Relaxed structures: Fm-3m TiC(100) on Pm-3m Ca3PN(100)

9 cells of TiC(100) on 4 of Ca3PN(100), with [01-1] along [001]; the film is strained by +2.4% and +2.4% in the plane and −0.9% along its normal. The learned potential PET-MAD placed the film on the substrate, for up to three pairs of terminations. DFT then relaxed up to 6 Å on each side of the interface, with the rest of the substrate held and the rest of the film rigid, and the same atoms of each slab alone.

The interface (54 C, 60 Ca, 20 N, 20 P and 54 Ti atoms), relaxed in r2SCAN+rVV10:
208
Lattice="0 9.3948 0 -9.3948 0 0 0 0 50.4" pbc="T T F"
Ca -3.041 -0.001 6.955
N -2.438 2.343 7.049
Ca -3.041 4.697 6.955
N -2.438 7.041 7.049
Ca -0.342 2.348 7.418
Ca -0.342 7.045 7.418
P -9.216 0.001 9.225
Ca -6.713 2.347 9.24
Ca -3.012 2.346 9.245
P -9.216 4.698 9.225
Ca -6.713 7.044 9.24
Ca -3.012 7.044 9.245
P -4.734 4.694 9.528
P -4.734 9.392 9.528
Ca -0.01 2.345 11.333
Ca -0.01 7.043 11.333
N -7.024 2.346 11.503
N -2.355 2.347 11.549
Ca -7.08 4.695 11.529
Ca -2.278 4.695 11.51
N -7.024 7.044 11.503
N -2.355 7.044 11.549
Ca -7.08 9.393 11.529
Ca -2.278 9.392 11.51
Ca -4.696 2.343 11.814
Ca -4.696 7.04 11.814
P -4.697 0 13.884
P 0 0 13.884
Ca -7.046 2.349 13.884
Ca -2.349 2.349 13.884
P -4.697 4.697 13.884
P 0 4.697 13.884
Ca -7.046 7.046 13.884
Ca -2.349 7.046 13.884
Ca -7.046 0 16.233
Ca -2.349 0 16.233
N -7.046 2.349 16.233
Ca -4.697 2.349 16.233
N -2.349 2.349 16.233
Ca 0 2.349 16.233
Ca -7.046 4.697 16.233
Ca -2.349 4.697 16.233
N -7.046 7.046 16.233
Ca -4.697 7.046 16.233
N -2.349 7.046 16.233
Ca 0 7.046 16.233
P -4.697 0 18.582
P 0 0 18.582
Ca -7.046 2.349 18.582
Ca -2.349 2.349 18.582
P -4.697 4.697 18.582
P 0 4.697 18.582
Ca -7.046 7.046 18.582
Ca -2.349 7.046 18.582
Ca -7.046 0 20.931
Ca -2.349 0 20.931
N -7.046 2.349 20.931
Ca -4.697 2.349 20.931
N -2.349 2.349 20.931
Ca 0 2.349 20.931
Ca -7.046 4.697 20.931
Ca -2.349 4.697 20.931
N -7.046 7.046 20.931
Ca -4.697 7.046 20.931
N -2.349 7.046 20.931
Ca 0 7.046 20.931
P -4.697 0 23.279
P 0 0 23.279
Ca -7.046 2.349 23.279
Ca -2.349 2.349 23.279
P -4.697 4.697 23.279
P 0 4.697 23.279
Ca -7.046 7.046 23.279
Ca -2.349 7.046 23.279
Ca -2.186 0.012 25.626
Ca -6.873 4.686 25.581
Ca -2.485 4.695 25.576
Ca -9.39 6.916 25.564
N -7.047 7.051 25.613
N -2.347 7.064 25.637
Ca -4.698 7.221 25.594
Ca -7.195 0.025 25.728
Ca -4.708 2.197 25.684
N -2.347 2.346 25.7
N -7.045 2.366 25.711
Ca -9.378 2.511 25.672
P -4.635 4.774 27.569
P -0.102 4.766 27.58
P -0.039 0 27.711
P -4.679 9.389 27.705
Ca -7.049 6.925 27.901
Ca -2.34 6.985 27.903
Ca -2.338 2.353 28.009
Ca -7.043 2.456 28.235
Ca -8.693 4.953 30.212
Ca -5.403 4.951 30.212
Ca -8.806 8.545 30.284
Ca -5.275 8.531 30.283
N -7.047 6.904 30.415
N -7.048 3.452 30.541
Ti -7.048 3.427 32.396
Ti -7.048 6.75 32.459
C -8.66 1.901 32.738
C -5.437 1.902 32.738
C -8.713 5.106 32.671
C -5.384 5.106 32.672
C -2.352 8.223 32.712
C -8.64 8.274 32.728
C -5.457 8.275 32.728
C -2.351 1.978 32.779
C -2.351 5.09 32.775
Ti -7.048 0.418 32.904
Ti -3.905 0.425 32.908
Ti -0.797 0.425 32.907
Ti -3.882 3.524 32.882
Ti -0.82 3.524 32.882
Ti -3.883 6.653 32.883
Ti -0.818 6.653 32.882
Ti -8.557 5.096 34.848
Ti -5.54 5.097 34.848
C -7.048 0.407 34.898
C -3.906 0.402 34.923
C -0.796 0.402 34.923
Ti -8.592 2.003 34.909
Ti -5.505 2.003 34.909
C -3.927 3.533 34.9
C -0.775 3.533 34.899
C -7.048 3.553 34.897
Ti -2.351 5.098 34.943
C -7.048 6.653 34.862
C -3.921 6.671 34.895
C -0.781 6.672 34.895
Ti -8.594 8.205 34.908
Ti -5.503 8.205 34.908
Ti -2.351 1.972 34.954
Ti -2.351 8.238 34.952
Ti -3.931 0.407 37.049
Ti -0.771 0.407 37.049
C -8.613 1.97 37.034
C -5.484 1.97 37.034
C -2.351 1.974 37.046
Ti -7.048 3.546 37.036
C -8.616 5.106 37.028
C -5.481 5.106 37.028
C -2.351 5.103 37.035
Ti -7.048 6.664 37.033
Ti -3.929 6.659 37.049
Ti -0.773 6.659 37.049
C -8.611 8.232 37.032
C -5.486 8.232 37.032
C -2.351 8.23 37.038
Ti -7.048 0.403 37.054
Ti -3.927 3.546 37.051
Ti -0.775 3.546 37.051
C -7.048 0.404 39.188
C -3.916 0.404 39.188
C -0.784 0.404 39.188
Ti -8.615 1.973 39.182
Ti -5.483 1.973 39.182
Ti -2.352 1.973 39.182
C -7.048 3.535 39.188
C -3.916 3.535 39.188
C -0.784 3.535 39.188
Ti -8.615 5.105 39.182
Ti -5.483 5.105 39.182
Ti -2.352 5.105 39.182
C -7.048 6.667 39.188
C -3.916 6.667 39.188
C -0.784 6.667 39.188
Ti -8.615 8.236 39.182
Ti -5.483 8.236 39.182
Ti -2.352 8.236 39.182
Ti -7.048 0.407 41.309
Ti -3.917 0.407 41.309
Ti -0.785 0.407 41.309
C -8.616 1.97 41.321
C -5.484 1.97 41.321
C -2.352 1.97 41.321
Ti -7.048 3.538 41.309
Ti -3.917 3.538 41.309
Ti -0.785 3.538 41.309
C -8.616 5.101 41.321
C -5.484 5.101 41.321
C -2.352 5.101 41.321
Ti -7.048 6.67 41.309
Ti -3.917 6.67 41.309
Ti -0.785 6.67 41.309
C -8.616 8.233 41.321
C -5.484 8.233 41.321
C -2.352 8.233 41.321
Ti -8.615 1.971 43.374
Ti -5.483 1.971 43.374
Ti -2.351 1.971 43.374
Ti -8.615 5.103 43.374
Ti -5.483 5.103 43.374
Ti -2.351 5.103 43.374
Ti -8.615 8.235 43.374
Ti -5.483 8.235 43.374
Ti -2.351 8.235 43.374
C -7.048 0.404 43.466
C -3.916 0.404 43.466
C -0.785 0.404 43.466
C -7.048 3.536 43.466
C -3.916 3.536 43.466
C -0.785 3.536 43.466
C -7.048 6.668 43.466
C -3.916 6.668 43.466
C -0.785 6.668 43.466

The strained slab of Fm-3m TiC(100) alone (54 C and 54 Ti atoms), relaxed in r2SCAN+rVV10:
108
Lattice="0 9.3948 0 -9.3948 0 0 0 0 24" pbc="T T F"
C -8.614 1.973 6.644
C -5.482 1.973 6.644
C -2.351 1.973 6.644
C -8.614 5.105 6.644
C -5.482 5.105 6.644
C -2.351 5.105 6.644
C -8.614 8.237 6.644
C -5.482 8.237 6.644
C -2.351 8.237 6.644
Ti -7.048 0.409 6.731
Ti -3.917 0.409 6.731
Ti -0.785 0.409 6.731
Ti -7.048 3.54 6.731
Ti -3.917 3.54 6.731
Ti -0.785 3.54 6.731
Ti -7.048 6.672 6.731
Ti -3.917 6.672 6.731
Ti -0.785 6.672 6.731
C -7.048 0.408 8.783
C -3.916 0.408 8.783
C -0.785 0.408 8.783
Ti -8.614 1.974 8.799
Ti -5.482 1.974 8.799
Ti -2.351 1.974 8.799
C -7.048 3.54 8.783
C -3.916 3.54 8.783
C -0.785 3.54 8.783
Ti -8.614 5.106 8.799
Ti -5.482 5.106 8.799
Ti -2.351 5.106 8.799
C -7.048 6.671 8.783
C -3.916 6.671 8.783
C -0.785 6.671 8.783
Ti -8.614 8.238 8.799
Ti -5.482 8.238 8.799
Ti -2.351 8.238 8.799
Ti -7.048 0.409 10.933
Ti -3.916 0.409 10.933
Ti -0.785 0.409 10.933
C -8.614 1.974 10.921
C -5.482 1.974 10.921
C -2.35 1.974 10.921
Ti -7.048 3.54 10.933
Ti -3.916 3.54 10.933
Ti -0.785 3.54 10.933
C -8.614 5.106 10.921
C -5.482 5.106 10.921
C -2.35 5.106 10.921
Ti -7.048 6.672 10.933
Ti -3.916 6.672 10.933
Ti -0.785 6.672 10.933
C -8.614 8.237 10.921
C -5.482 8.237 10.921
C -2.35 8.237 10.921
C -7.047 0.407 13.075
C -3.915 0.407 13.075
C -0.784 0.407 13.075
Ti -8.614 1.976 13.069
Ti -5.482 1.976 13.069
Ti -2.351 1.976 13.069
C -7.047 3.538 13.075
C -3.915 3.538 13.075
C -0.784 3.538 13.075
Ti -8.614 5.107 13.069
Ti -5.482 5.107 13.069
Ti -2.351 5.107 13.069
C -7.047 6.67 13.075
C -3.915 6.67 13.075
C -0.784 6.67 13.075
Ti -8.614 8.239 13.069
Ti -5.482 8.239 13.069
Ti -2.351 8.239 13.069
Ti -7.047 0.41 15.195
Ti -3.916 0.41 15.195
Ti -0.784 0.41 15.195
C -8.615 1.972 15.208
C -5.483 1.972 15.208
C -2.352 1.972 15.208
Ti -7.047 3.541 15.195
Ti -3.916 3.541 15.195
Ti -0.784 3.541 15.195
C -8.615 5.104 15.208
C -5.483 5.104 15.208
C -2.352 5.104 15.208
Ti -7.047 6.673 15.195
Ti -3.916 6.673 15.195
Ti -0.784 6.673 15.195
C -8.615 8.236 15.208
C -5.483 8.236 15.208
C -2.352 8.236 15.208
Ti -8.614 1.974 17.261
Ti -5.482 1.974 17.261
Ti -2.351 1.974 17.261
Ti -8.614 5.106 17.261
Ti -5.482 5.106 17.261
Ti -2.351 5.106 17.261
Ti -8.614 8.237 17.261
Ti -5.482 8.237 17.261
Ti -2.351 8.237 17.261
C -7.047 0.407 17.353
C -3.916 0.407 17.353
C -0.784 0.407 17.353
C -7.047 3.539 17.353
C -3.916 3.539 17.353
C -0.784 3.539 17.353
C -7.047 6.67 17.353
C -3.916 6.67 17.353
C -0.784 6.67 17.353

The interface (54 C, 60 Ca, 20 N, 20 P and 54 Ti atoms), relaxed in r2SCAN+rVV10:
208
Lattice="0 9.3948 0 -9.3948 0 0 0 0 50.4" pbc="T T F"
Ca -1.992 2.349 7.181
Ca -1.992 7.046 7.181
P -0.387 4.691 7.546
P -0.387 9.389 7.546
Ca -7.16 4.694 8.824
Ca -7.16 9.392 8.824
Ca -9.29 2.343 9.302
Ca -9.29 7.04 9.302
N -2.506 2.345 9.436
N -2.506 7.042 9.436
N -6.971 2.348 9.472
N -6.971 7.045 9.472
Ca -2.227 4.695 9.703
Ca -2.227 9.392 9.703
Ca -4.748 2.348 10.034
Ca -4.748 7.046 10.034
Ca -7.264 2.348 11.779
Ca -7.264 7.045 11.779
Ca -2.212 2.346 11.877
Ca -2.212 7.043 11.877
P -4.595 0.002 11.956
P -0.056 0.003 11.984
P -4.595 4.7 11.956
P -0.056 4.7 11.984
Ca -7.046 0 14.182
Ca -2.349 0 14.182
N -7.046 2.349 14.182
Ca -4.697 2.349 14.182
N -2.349 2.349 14.182
Ca 0 2.349 14.182
Ca -7.046 4.697 14.182
Ca -2.349 4.697 14.182
N -7.046 7.046 14.182
Ca -4.697 7.046 14.182
N -2.349 7.046 14.182
Ca 0 7.046 14.182
P -4.697 0 16.53
P 0 0 16.53
Ca -7.046 2.349 16.53
Ca -2.349 2.349 16.53
P -4.697 4.697 16.53
P 0 4.697 16.53
Ca -7.046 7.046 16.53
Ca -2.349 7.046 16.53
Ca -7.046 0 18.879
Ca -2.349 0 18.879
N -7.046 2.349 18.879
Ca -4.697 2.349 18.879
N -2.349 2.349 18.879
Ca 0 2.349 18.879
Ca -7.046 4.697 18.879
Ca -2.349 4.697 18.879
N -7.046 7.046 18.879
Ca -4.697 7.046 18.879
N -2.349 7.046 18.879
Ca 0 7.046 18.879
P -4.697 0 21.228
P 0 0 21.228
Ca -7.046 2.349 21.228
Ca -2.349 2.349 21.228
P -4.697 4.697 21.228
P 0 4.697 21.228
Ca -7.046 7.046 21.228
Ca -2.349 7.046 21.228
Ca -7.046 0 23.576
Ca -2.349 0 23.576
N -7.046 2.349 23.576
Ca -4.697 2.349 23.576
N -2.349 2.349 23.576
Ca 0 2.349 23.576
Ca -7.046 4.697 23.576
Ca -2.349 4.697 23.576
N -7.046 7.046 23.576
Ca -4.697 7.046 23.576
N -2.349 7.046 23.576
Ca 0 7.046 23.576
P -9.186 9.36 25.748
P -4.778 0.102 25.772
Ca -6.854 2.41 25.821
P -9.204 4.556 25.8
P -4.79 4.641 25.847
Ca -6.869 6.926 25.852
Ca -2.57 2.421 26
Ca -3.083 7.143 26.378
Ca -0.244 6.949 27.425
Ca -0.015 2.194 27.571
Ca -6.863 9.275 27.792
Ca -6.869 4.706 28.099
N -7.131 2.252 28.176
N -7.378 6.99 28.218
N -2.196 2.224 28.436
Ca -4.552 2.171 28.472
N -2.284 7.213 28.566
Ca -2.098 0.07 29.518
Ca -2.026 4.111 29.716
Ca -4.304 6.874 29.823
Ca -8.158 7.416 30.228
Ca -7.379 2.153 30.334
P -4.969 0.194 30.72
P -4.869 4.088 30.709
C -1.743 3.67 32.422
C -8.028 0.534 32.454
C -4.887 0.546 32.532
C -1.763 0.529 32.451
C -8.023 3.633 32.474
C -4.891 3.659 32.507
C -8.009 6.779 32.525
C -4.859 6.811 32.507
C -1.747 6.8 32.478
Ti -3.269 2.101 32.601
Ti -0.203 2.095 32.642
Ti -6.469 5.244 32.593
Ti -0.19 5.223 32.641
Ti -3.304 5.267 32.621
Ti -3.305 8.346 32.633
Ti -6.438 8.353 32.654
Ti -0.221 8.385 32.684
Ti -6.449 2.088 32.79
C -3.304 2.103 34.634
Ti -8.032 0.519 34.74
Ti -4.86 0.51 34.7
Ti -1.756 0.537 34.723
C -6.447 2.097 34.708
C -0.192 2.098 34.663
Ti -8.03 3.676 34.726
Ti -4.864 3.697 34.687
Ti -1.751 3.666 34.714
C -6.451 5.229 34.654
C -3.314 5.231 34.662
C -0.188 5.224 34.659
Ti -8.007 6.785 34.725
Ti -4.882 6.792 34.701
Ti -1.756 6.792 34.73
C -6.447 8.359 34.674
C -3.314 8.363 34.668
C -0.192 8.37 34.676
C -8.015 0.531 36.813
C -4.879 0.532 36.813
C -1.755 0.535 36.813
Ti -3.321 2.099 36.833
Ti -0.19 2.099 36.842
C -8.014 3.663 36.812
C -4.879 3.666 36.808
C -1.753 3.662 36.807
Ti -6.441 5.227 36.832
Ti -3.323 5.227 36.837
Ti -0.187 5.229 36.842
C -8.016 6.792 36.816
C -4.882 6.794 36.814
C -1.749 6.794 36.81
Ti -6.44 8.359 36.84
Ti -3.322 8.362 36.838
Ti -0.187 8.359 36.848
Ti -6.442 2.099 36.851
Ti -8.015 0.533 38.966
Ti -4.883 0.533 38.966
Ti -1.752 0.533 38.966
C -6.448 2.095 38.972
C -3.316 2.095 38.972
C -0.184 2.095 38.972
Ti -8.015 3.664 38.966
Ti -4.883 3.664 38.966
Ti -1.752 3.664 38.966
C -6.448 5.227 38.972
C -3.316 5.227 38.972
C -0.184 5.227 38.972
Ti -8.015 6.796 38.966
Ti -4.883 6.796 38.966
Ti -1.752 6.796 38.966
C -6.448 8.359 38.972
C -3.316 8.359 38.972
C -0.184 8.359 38.972
C -8.016 0.53 41.105
C -4.884 0.53 41.105
C -1.752 0.53 41.105
Ti -6.448 2.099 41.093
Ti -3.317 2.099 41.093
Ti -0.185 2.099 41.093
C -8.016 3.661 41.105
C -4.884 3.661 41.105
C -1.752 3.661 41.105
Ti -6.448 5.23 41.093
Ti -3.317 5.23 41.093
Ti -0.185 5.23 41.093
C -8.016 6.793 41.105
C -4.884 6.793 41.105
C -1.752 6.793 41.105
Ti -6.448 8.362 41.093
Ti -3.317 8.362 41.093
Ti -0.185 8.362 41.093
Ti -8.015 0.531 43.158
Ti -4.883 0.531 43.158
Ti -1.752 0.531 43.158
C -6.448 2.096 43.25
C -3.317 2.096 43.25
C -0.185 2.096 43.25
Ti -8.015 3.663 43.158
Ti -4.883 3.663 43.158
Ti -1.752 3.663 43.158
C -6.448 5.227 43.25
C -3.317 5.227 43.25
C -0.185 5.227 43.25
Ti -8.015 6.795 43.158
Ti -4.883 6.795 43.158
Ti -1.752 6.795 43.158
C -6.448 8.359 43.25
C -3.317 8.359 43.25
C -0.185 8.359 43.25
